Relaxed point defects in KZn4P3 (R-3m)

Each is one defect in a periodic cell, named by the atoms that it adds and removes. Nearby atoms may have rearranged, and its site needn't be the most stable one. Unless it was free, the lattice is the bulk crystal's, which may come from another functional.

One P vacancy (K7P20Zn28, charge +3), relaxed in r2SCAN:
55
Lattice="-10.0392 -3.4777 0 -8.0314 6.9554 0 -2.0078 -1.1592 -11.4108" pbc="T T T"
K -12.029 -4.623 -11.377
K -14.075 -1.18 -11.36
K -10.05 -1.179 -11.367
K -6.017 -1.134 -11.394
K -12.053 2.257 -11.359
K -8.075 2.35 -11.383
K -16.035 2.357 -11.356
P -8.039 -0.003 -9.106
P -10.039 -3.483 -8.956
P -16.083 0.006 -9.03
P -12.066 -0.033 -9.006
P -4.025 -0.012 -8.973
P -14.038 3.481 -9.031
P -10.052 3.466 -8.98
Zn -12.052 4.634 -8.756
Zn -12.066 -2.349 -8.74
Zn -8.027 -2.316 -8.686
Zn -10.062 1.131 -8.713
Zn -6.049 1.161 -8.695
Zn -8.059 4.631 -8.749
Zn -14.076 1.155 -8.629
Zn -8.025 0.017 -6.797
Zn -12.021 -0.039 -6.697
Zn -10.026 3.417 -6.656
Zn -13.984 3.492 -6.719
Zn -6.04 3.511 -6.722
Zn -9.996 -3.445 -6.635
Zn -4.05 0.013 -6.645
P -7.963 -2.27 -5.708
P -10.04 1.095 -5.689
P -14.051 1.175 -5.72
P -6.068 1.201 -5.713
P -12.058 -2.341 -5.513
P -12.03 4.634 -5.522
P -8.016 4.644 -5.533
Zn -10.032 5.775 -5.109
Zn -9.869 -1.152 -4.672
Zn -6.135 -0.998 -4.673
Zn -12.048 2.1 -4.674
Zn -8.093 2.159 -4.676
Zn -4.23 2.432 -4.681
Zn -15.888 2.454 -4.683
Zn -12.053 -1.82 -3.14
Zn -12.457 4.397 -3.144
Zn -7.599 4.406 -3.134
Zn -8.008 -2.274 -2.786
Zn -10.03 1.145 -2.788
Zn -6.03 1.177 -2.756
Zn -14.067 1.204 -2.615
P -10.021 -1.159 -2.295
P -6.011 -1.123 -2.299
P -12.027 2.306 -2.308
P -8.056 2.312 -2.306
P -4.05 2.347 -2.323
P -16.07 2.386 -2.31

One P vacancy (K7P20Zn28, charge -3), relaxed in r2SCAN:
55
Lattice="-10.0392 -3.4777 0 -8.0314 6.9554 0 -2.0078 -1.1592 -11.4108" pbc="T T T"
K -6.037 -1.121 -11.405
K -16.046 2.341 -11.396
P -10.069 -3.492 -9.097
P -16.075 -0.018 -9.129
P -12.049 -0.012 -9.037
P -8.038 -0.028 -9.035
P -4.032 -0.025 -8.874
P -14.066 3.462 -8.945
P -10.052 3.46 -8.91
Zn -12.069 4.608 -8.746
Zn -12.063 -2.326 -8.562
Zn -8.039 4.632 -8.601
Zn -8.08 -2.347 -8.483
Zn -14.083 1.124 -8.484
Zn -10.041 1.129 -8.513
Zn -6.064 1.158 -8.482
Zn -10.151 -3.503 -6.663
Zn -6.057 3.497 -6.723
Zn -8.008 -0.087 -6.602
Zn -11.98 0.021 -6.611
Zn -13.701 3.659 -6.554
Zn -4.014 -0.318 -6.479
Zn -10.351 3.644 -6.516
P -8.179 -2.407 -5.779
P -14.083 1.067 -5.78
P -9.946 1.107 -5.678
P -6.099 1.199 -5.736
P -12.021 -2.227 -5.643
P -7.884 4.715 -5.646
Zn -5.637 -1.383 -4.89
Zn -12.057 2.747 -4.923
Zn -10.469 5.563 -4.865
Zn -15.952 2.341 -4.755
Zn -4.075 2.312 -4.797
Zn -8.043 2.397 -4.807
Zn -9.996 -1.187 -4.693
Zn -12.012 -2.299 -2.94
Zn -14.04 1.165 -2.859
Zn -10.006 1.17 -2.949
Zn -6.018 1.191 -2.924
Zn -7.986 4.669 -2.942
Zn -8.027 -2.306 -2.815
Zn -12.032 4.665 -2.634
P -6.014 -1.138 -2.507
P -12.039 2.347 -2.543
P -10.033 5.804 -2.477
P -8.024 2.346 -2.383
P -4.007 2.327 -2.38
P -10.03 -1.136 -2.293
P -16.035 2.338 -2.327
K -12.048 0 -0.004
K -8.008 0.019 -0.015
K -10.024 3.437 -0.009
K -6.052 3.466 -0.003
K -8.059 6.934 -0.023

One P vacancy (K7P20Zn28, charge +1), relaxed in r2SCAN:
55
Lattice="-10.0392 -3.4777 0 -8.0314 6.9554 0 -2.0078 -1.1592 -11.4108" pbc="T T T"
K -14.098 -1.158 -11.398
K -10.036 -1.166 -11.393
K -16.031 2.347 -11.407
K -12.04 2.265 -11.4
P -8.038 0.001 -9.127
P -14.057 3.481 -9.067
P -10.048 -3.488 -8.991
P -16.082 0.002 -9.009
P -12.066 -0.022 -8.994
P -4.026 -0.01 -8.989
P -10.053 3.469 -8.996
Zn -12.067 -2.343 -8.791
Zn -12.063 4.629 -8.798
Zn -8.062 4.63 -8.803
Zn -8.046 -2.315 -8.622
Zn -10.059 1.142 -8.604
Zn -14.079 1.163 -8.604
Zn -6.047 1.154 -8.62
Zn -8.011 0.013 -6.798
Zn -12.053 -0.144 -6.651
Zn -13.902 3.547 -6.723
Zn -6.137 3.54 -6.668
Zn -10.159 -3.55 -6.632
Zn -3.866 -0.102 -6.624
Zn -10.015 3.653 -6.635
P -8.007 -2.286 -5.77
P -10.023 1.134 -5.751
P -14.065 1.194 -5.735
P -6.039 1.151 -5.736
P -12.043 -2.377 -5.559
P -12.023 4.618 -5.601
P -8.049 4.667 -5.541
Zn -14.201 -1.08 -4.775
Zn -9.901 -1.104 -4.733
Zn -6.136 -1.099 -4.73
Zn -12.035 2.178 -4.743
Zn -8.055 2.172 -4.716
Zn -15.956 2.434 -4.732
Zn -10.02 5.813 -3.87
Zn -12.039 -2.065 -3.129
Zn -7.849 4.528 -3.082
Zn -12.185 4.551 -3.127
Zn -8 -2.28 -2.762
Zn -14.078 1.214 -2.774
Zn -10.048 1.152 -2.766
Zn -6.017 1.164 -2.797
P -5.98 -1.149 -2.361
P -12.037 2.345 -2.368
P -4.019 2.349 -2.411
P -16.087 2.376 -2.351
P -10.025 -1.17 -2.346
P -8.05 2.31 -2.344
K -3.997 0.02 -0.045
K -6.048 3.493 -0.013
K -8.067 6.938 -0.04

One P vacancy (K7P20Zn28, charge -1), relaxed in r2SCAN:
55
Lattice="-10.0392 -3.4777 0 -8.0314 6.9554 0 -2.0078 -1.1592 -11.4108" pbc="T T T"
K -16.043 2.357 -11.409
P -10.038 -3.479 -9.085
P -16.056 0.024 -9.116
P -12.058 -0.024 -9.018
P -8.019 -0.01 -9.047
P -4.035 -0.013 -8.914
P -10.037 3.44 -8.917
P -14.023 3.496 -8.947
Zn -12.02 4.631 -8.748
Zn -12.063 -2.346 -8.578
Zn -10.043 1.106 -8.552
Zn -8.046 4.634 -8.619
Zn -8.04 -2.326 -8.529
Zn -14.067 1.163 -8.527
Zn -6.049 1.196 -8.532
Zn -10.071 -3.482 -6.708
Zn -12.042 -0.061 -6.651
Zn -7.997 -0.008 -6.673
Zn -16.158 0.119 -6.749
Zn -13.748 3.64 -6.59
Zn -4.145 -0.255 -6.542
Zn -10.358 3.544 -6.548
P -12.071 -2.438 -5.668
P -7.992 -2.379 -5.737
P -9.991 0.943 -5.663
P -14.028 1.276 -5.749
P -6.07 1.376 -5.745
P -8.068 4.7 -5.689
Zn -5.699 -1.232 -4.868
Zn -11.923 2.582 -4.874
Zn -14.059 -1.11 -4.76
Zn -10.356 5.618 -4.838
Zn -9.937 -1.283 -4.668
Zn -16.032 2.331 -4.719
Zn -8.065 2.329 -4.738
Zn -12.031 -2.316 -2.9
Zn -10.015 1.123 -2.887
Zn -6.013 1.206 -2.859
Zn -8.032 4.649 -2.895
Zn -8.015 -2.316 -2.792
Zn -14.051 1.189 -2.837
Zn -12.067 4.636 -2.669
P -6.024 -1.129 -2.496
P -12.037 2.327 -2.503
P -10.074 5.785 -2.479
P -8.04 2.327 -2.367
P -4.001 2.345 -2.394
P -10.04 -1.18 -2.3
P -16.073 2.322 -2.34
K -12.046 -0.004 0
K -8.021 0.013 -0.005
K -4.022 0.041 -0.005
K -10.03 3.435 -0.001
K -6.037 3.471 -0.004
K -8.055 6.92 -0.004

One Zn vacancy (K7P21Zn27, charge -2), relaxed in r2SCAN:
55
Lattice="-10.0392 -3.4777 0 -8.0314 6.9554 0 -2.0078 -1.1592 -11.4108" pbc="T T T"
K -10.016 -1.16 -11.401
P -16.062 -0.017 -9.104
P -12.051 0.002 -9.104
P -8.031 -0.005 -9.11
P -14.07 3.467 -9.086
P -10.046 -3.487 -9.003
P -4.012 -0.015 -8.958
P -10.043 3.467 -8.963
Zn -12.061 -2.317 -8.743
Zn -12.069 4.613 -8.735
Zn -8.039 4.624 -8.739
Zn -8.047 -2.321 -8.553
Zn -14.072 1.149 -8.553
Zn -10.053 1.143 -8.534
Zn -6.036 1.15 -8.543
Zn -8.007 -0.011 -6.756
Zn -12.039 -0.153 -6.737
Zn -6.153 3.545 -6.734
Zn -13.924 3.558 -6.726
Zn -10.212 -3.562 -6.607
Zn -3.802 -0.132 -6.574
Zn -10.023 3.707 -6.582
P -8.046 -2.298 -5.766
P -10.017 1.141 -5.771
P -6.03 1.142 -5.765
P -14.059 1.163 -5.809
P -12.045 -2.255 -5.627
P -12.093 4.586 -5.627
P -7.974 4.631 -5.627
Zn -14.152 -1.101 -4.749
Zn -9.982 -1.098 -4.69
Zn -6.106 -1.126 -4.709
Zn -12.044 2.202 -4.746
Zn -8.041 2.237 -4.726
Zn -15.964 2.376 -4.739
Zn -12.032 -2.44 -2.957
Zn -11.917 4.684 -2.964
Zn -8.11 4.712 -2.967
Zn -14.038 1.163 -2.668
Zn -6.028 1.168 -2.674
Zn -8.008 -2.292 -2.65
Zn -10.013 1.145 -2.643
P -5.991 -1.16 -2.361
P -16.061 2.326 -2.386
P -12.036 2.322 -2.393
P -8.034 2.347 -2.37
P -4.006 2.315 -2.397
P -10.051 -1.173 -2.337
P -10.029 5.793 -2.232
K -12.077 -0.055 -0.009
K -3.985 0.009 -0.022
K -14.002 3.501 -0.02
K -10.037 3.484 -0.016
K -6.076 3.491 -0.019
K -8.047 6.926 -0.018

One interstitial K atom (K8P21Zn28, charge +1), loosely relaxed in r2SCAN:
57
Lattice="-10.0392 -3.4777 0 -8.0314 6.9554 0 -2.0078 -1.1592 -11.4108" pbc="T T T"
P -9.983 3.377 -9.217
P -9.992 -3.443 -9.116
P -16.015 -0.017 -9.102
P -12.065 0.02 -9.063
P -8.02 -0.018 -9.083
P -4.07 -0.004 -9.1
P -14.059 3.439 -9.101
Zn -17.973 1.126 -9.046
Zn -10.045 1.066 -8.975
Zn -12.1 4.557 -9.035
Zn -7.976 -2.31 -8.92
Zn -12.099 -2.248 -8.937
Zn -6.072 1.169 -8.881
Zn -14.061 1.159 -8.496
K -10.029 5.693 -7.401
Zn -9.336 2.892 -6.959
Zn -9.887 -2.797 -6.841
Zn -11.953 -0.026 -6.691
Zn -8.001 -0.015 -6.704
Zn -4.522 -0.025 -6.738
Zn -6.1 3.473 -6.723
Zn -13.989 3.626 -6.732
P -14.068 1.204 -5.881
P -11.981 -2.285 -5.639
P -7.967 -2.3 -5.639
P -10.036 1.112 -5.627
P -6.139 1.241 -5.616
P -8.078 4.455 -5.539
P -12.171 4.81 -5.528
Zn -14.017 -1.05 -4.81
Zn -16.086 2.244 -4.807
Zn -12.121 2.389 -4.842
Zn -10.085 -1.172 -4.608
Zn -6.03 -1.105 -4.524
Zn -10.035 5.729 -4.521
Zn -8.105 2.366 -4.446
Zn -12.029 -2.314 -2.774
Zn -8.031 -2.306 -2.772
Zn -14.052 1.178 -2.765
Zn -6.043 1.179 -2.761
Zn -10.045 1.169 -2.748
Zn -12.087 4.689 -2.75
Zn -8.049 4.599 -2.621
P -12.066 2.343 -2.491
P -4.02 2.335 -2.471
P -16.078 2.312 -2.446
P -10.042 -1.145 -2.293
P -6.068 -1.127 -2.209
P -10.057 5.805 -2.224
P -8.057 2.29 -2.149
K -9.997 -3.46 -0.102
K -12.069 0.056 -0.103
K -4.045 0.078 -0.099
K -13.994 3.444 -0.109
K -10.177 3.395 -0.069
K -5.937 3.441 -0.126
K -8.069 -0.029 -0.038

One interstitial Zn atom (K7P21Zn29, charge +2), relaxed in r2SCAN:
57
Lattice="-10.0392 -3.4777 0 -8.0314 6.9554 0 -2.0078 -1.1592 -11.4108" pbc="T T T"
K -10.029 -1.165 -11.399
K -6.026 -1.151 -11.406
P -15.979 -0.083 -9.097
P -12.016 0.1 -9.117
P -14.154 3.443 -9.118
P -10.02 3.5 -9.063
P -10.057 -3.51 -9.015
P -8.042 -0.008 -9.049
P -4.016 0.006 -9.046
Zn -14.055 1.15 -8.672
Zn -10.048 5.804 -8.652
Zn -8.023 -2.282 -8.458
Zn -10.018 1.128 -8.463
Zn -6.102 1.143 -8.482
Zn -12.25 4.542 -8.45
Zn -7.848 4.513 -8.479
Zn -12.1 -2.094 -8.425
Zn -15.948 -0.026 -6.721
Zn -8.028 0.008 -6.675
Zn -4.098 0.028 -6.654
Zn -12.076 0.139 -6.737
Zn -14.142 3.369 -6.738
Zn -10.003 3.432 -6.666
Zn -9.996 -3.456 -6.617
P -12.072 -2.267 -5.807
P -12.087 4.605 -5.815
P -7.997 4.61 -5.772
P -8.023 -2.315 -5.726
P -14.048 1.154 -5.687
P -10.043 1.176 -5.736
P -6.039 1.156 -5.706
Zn -10.089 5.804 -4.808
Zn -14.055 -1.178 -4.676
Zn -10.1 -1.157 -4.739
Zn -5.998 -1.185 -4.683
Zn -16.091 2.317 -4.704
Zn -8.055 2.33 -4.677
Zn -12.059 2.363 -4.676
Zn -12.033 -2.296 -2.708
Zn -8.008 -2.308 -2.739
Zn -14.027 1.169 -2.726
Zn -10.016 1.187 -2.672
Zn -5.998 1.162 -2.684
Zn -8.009 4.634 -2.74
Zn -12.039 4.647 -2.644
P -10.039 5.806 -2.484
P -6.016 -1.154 -2.355
P -10.026 -1.136 -2.418
P -16.052 2.319 -2.387
P -8.014 2.326 -2.35
P -12.034 2.335 -2.348
P -4.001 2.329 -2.349
K -10.054 -3.485 -0.257
K -11.997 -0.007 -0.023
K -14.101 3.445 -0.017
K -10.019 3.542 -0.02
K -6.003 3.47 0

P in place of one Zn atom (K7P22Zn27, charge +3), relaxed in r2SCAN:
56
Lattice="-10.0392 -3.4777 0 -8.0314 6.9554 0 -2.0078 -1.1592 -11.4108" pbc="T T T"
P -9.952 -3.497 -9.148
P -12.102 -0.096 -9.123
P -16.055 0.017 -9.147
P -8.063 0.084 -9.138
P -4.011 -0.196 -8.958
P -10.201 3.532 -8.945
P -13.889 3.595 -8.946
Zn -11.962 -2.398 -8.565
Zn -10.154 1.093 -8.565
Zn -6.082 1.175 -8.554
Zn -8.032 4.658 -8.566
Zn -8.063 -2.202 -8.542
Zn -14.03 1.105 -8.506
P -12.064 4.637 -8.315
Zn -10.045 -3.487 -6.79
Zn -12.031 -0.033 -6.767
Zn -8.033 0.022 -6.786
Zn -6.04 3.498 -6.796
Zn -4.006 0.261 -6.595
Zn -9.829 3.345 -6.587
Zn -14.256 3.37 -6.575
P -12.056 4.642 -6.071
P -8.105 -2.311 -5.784
P -14.083 1.11 -5.782
P -10.015 1.086 -5.758
P -6.066 1.222 -5.788
P -7.987 4.659 -5.761
P -12.011 -2.282 -5.749
Zn -6.128 -1.106 -4.858
Zn -12.057 2.216 -4.852
Zn -9.996 5.83 -4.817
Zn -14.099 -1.138 -4.677
Zn -16.075 2.321 -4.676
Zn -8.027 2.324 -4.669
Zn -10.043 -1.167 -4.635
Zn -12.031 -2.305 -2.706
Zn -8.017 -2.304 -2.687
Zn -14.046 1.177 -2.692
Zn -10.015 1.158 -2.699
Zn -6.003 1.183 -2.692
Zn -12.027 4.646 -2.689
Zn -8.009 4.646 -2.7
P -5.999 -1.153 -2.541
P -12.038 2.34 -2.532
P -10.045 5.795 -2.491
P -16.055 2.337 -2.362
P -8.026 2.328 -2.36
P -4.008 2.336 -2.366
P -10.033 -1.157 -2.323
K -4.047 0.02 -0.05
K -12.064 -0.02 -0.03
K -8.008 -0.009 -0.029
K -10.054 3.43 -0.037
K -13.988 3.501 -0.042
K -6.055 3.523 -0.017
K -8.025 6.94 -0.029

P in place of one Zn atom (K7P22Zn27, charge +1), relaxed in r2SCAN:
56
Lattice="-10.0392 -3.4777 0 -8.0314 6.9554 0 -2.0078 -1.1592 -11.4108" pbc="T T T"
K -14.065 -1.137 -11.397
K -10.051 -1.141 -11.402
K -16.079 2.31 -11.386
P -10.047 -3.49 -9.065
P -8.037 -0.001 -9.062
P -4.026 -0.012 -9.127
P -14.046 3.482 -9.09
P -10.041 3.451 -9.083
P -16.068 -0.003 -8.982
P -12.069 -0.021 -8.97
Zn -12.042 4.629 -8.772
Zn -12.071 -2.347 -8.732
Zn -8.042 -2.319 -8.69
Zn -14.078 1.17 -8.666
Zn -6.037 1.154 -8.695
Zn -8.057 4.623 -8.73
Zn -10.062 1.13 -8.65
Zn -4.064 0 -6.794
Zn -14.072 3.487 -6.752
Zn -9.974 -3.472 -6.735
Zn -8.014 0.02 -6.721
Zn -10.018 3.412 -6.739
Zn -12.131 0.073 -6.633
Zn -6.029 3.45 -6.63
P -12.081 -2.437 -5.655
P -8.01 -2.289 -5.711
P -10.053 1.115 -5.686
P -5.97 1.122 -5.68
P -11.972 4.641 -5.683
P -14.05 1.301 -5.644
P -8.086 4.616 -5.627
Zn -10.012 -1.177 -4.694
Zn -5.961 -1.16 -4.671
Zn -14.019 -1.121 -4.737
Zn -8.028 2.276 -4.7
Zn -16.057 2.396 -4.651
P -10.131 5.82 -4.746
Zn -11.983 2.35 -4.634
Zn -7.969 4.603 -2.86
Zn -12.035 -2.236 -2.772
Zn -10.011 1.171 -2.752
Zn -5.995 1.161 -2.787
Zn -8.025 -2.31 -2.729
Zn -14.045 1.204 -2.744
Zn -12.122 4.591 -2.678
P -10.069 5.8 -2.564
P -8.011 2.311 -2.354
P -4.013 2.35 -2.389
P -6.038 -1.152 -2.322
P -10.032 -1.146 -2.344
P -16.073 2.334 -2.311
P -12.028 2.313 -2.284
K -4.04 0.028 -0.038
K -10.002 3.443 -0.003
K -6.001 3.466 -0.012
K -8.048 6.943 -0.042

K in place of one Zn atom (K8P21Zn27, charge -1), loosely relaxed in r2SCAN:
56
Lattice="-10.0392 -3.4777 0 -8.0314 6.9554 0 -2.0078 -1.1592 -11.4108" pbc="T T T"
K -11.913 -4.548 -11.262
K -6.181 -1.041 -11.308
K -12.026 2.173 -11.335
P -16.033 -0.048 -9.173
P -12.029 0.019 -9.158
P -14.121 3.438 -9.232
P -4.016 -0.006 -9.112
P -10.03 3.478 -9.122
P -10.034 -3.474 -9.049
P -8.042 -0.002 -8.952
Zn -14.066 1.138 -8.775
Zn -8.051 -2.328 -8.727
Zn -6.025 1.143 -8.739
Zn -10.049 1.172 -8.725
Zn -12.115 4.591 -8.725
Zn -12.067 -2.282 -8.589
Zn -7.991 4.604 -8.586
Zn -14.219 3.394 -6.861
Zn -4.137 0.011 -6.782
Zn -12.011 0.174 -6.796
Zn -10.044 3.393 -6.787
Zn -5.899 3.363 -6.792
Zn -9.961 -3.376 -6.717
Zn -8.011 -0.006 -6.588
P -12.253 4.469 -6.054
P -12.068 -2.078 -5.989
P -7.841 4.549 -5.987
P -8.033 -2.328 -5.65
P -14.063 1.161 -5.742
P -10.018 1.197 -5.655
P -5.998 1.115 -5.631
Zn -5.868 -1.281 -4.735
Zn -13.946 -1.16 -4.737
Zn -10.184 -1.21 -4.749
Zn -16.142 2.238 -4.747
Zn -12.084 2.427 -4.746
Zn -8.071 2.498 -4.737
K -10.113 5.796 -4.554
Zn -5.988 1.176 -2.877
Zn -7.992 -2.327 -2.839
Zn -14.04 1.178 -2.779
Zn -10.037 1.174 -2.799
P -10.027 -1.172 -2.405
P -5.98 -1.156 -2.389
P -16.086 2.308 -2.392
P -8.026 2.345 -2.392
P -3.983 2.33 -2.379
P -12.044 2.367 -2.392
Zn -1.984 1.114 -2.324
Zn -11.959 4.693 -2.271
Zn -8.084 4.679 -2.327
P -10.021 5.835 -1.652
K -11.988 0.035 -0.026
K -8.011 0.005 -0.047
K -14.162 3.427 -0.022
K -5.992 3.434 -0.005

Zn in place of one K atom (K6P21Zn29, charge +1), relaxed in r2SCAN:
56
Lattice="-10.0392 -3.4777 0 -8.0314 6.9554 0 -2.0078 -1.1592 -11.4108" pbc="T T T"
Zn -10.041 5.816 -9.63
P -12.036 0.034 -9.159
P -8.045 0.005 -9.195
P -14.098 3.45 -9.156
P -10.071 -3.512 -9.099
P -16.017 -0.043 -9.128
P -3.999 -0.017 -9.088
P -10.022 3.526 -9.142
Zn -14.056 1.147 -8.818
Zn -7.999 -2.28 -8.588
Zn -10.04 1.132 -8.629
Zn -6.089 1.151 -8.629
Zn -12.169 4.57 -8.473
Zn -12.078 -2.187 -8.414
Zn -7.914 4.554 -8.425
Zn -15.896 -0.026 -6.768
Zn -8.034 0.032 -6.822
Zn -12.1 0.149 -6.793
Zn -14.089 3.345 -6.786
Zn -10.052 3.503 -6.765
Zn -10.065 -3.476 -6.722
Zn -4.028 -0.022 -6.707
P -8.061 -2.307 -5.902
P -10.032 1.216 -5.861
P -12.066 -2.281 -5.83
P -6.034 1.132 -5.829
P -12.084 4.597 -5.822
P -8.013 4.614 -5.841
P -14.04 1.146 -5.688
Zn -6.087 -1.166 -4.784
Zn -10.061 -1.135 -4.809
Zn -8.039 2.347 -4.75
Zn -16.147 2.37 -4.786
Zn -10.027 5.797 -4.802
Zn -4.025 2.234 -4.724
Zn -11.992 2.351 -4.695
Zn -14.039 1.168 -2.84
Zn -10.016 1.192 -2.691
Zn -6.006 1.159 -2.671
Zn -12.035 4.648 -2.712
Zn -12.011 -2.313 -2.644
Zn -8.055 -2.315 -2.649
Zn -8.014 4.683 -2.632
P -6.036 -1.163 -2.45
P -10.036 -1.13 -2.49
P -16.059 2.338 -2.472
P -10.036 5.812 -2.48
P -12.04 2.33 -2.367
P -8.015 2.344 -2.418
P -4.008 2.32 -2.399
K -11.991 -0.08 -0.058
K -14.16 3.451 -0.059
K -9.994 3.579 -0.054
K -6.022 3.571 -0.064
K -8.075 -0.066 -0.048
K -3.942 -0.023 -0.048
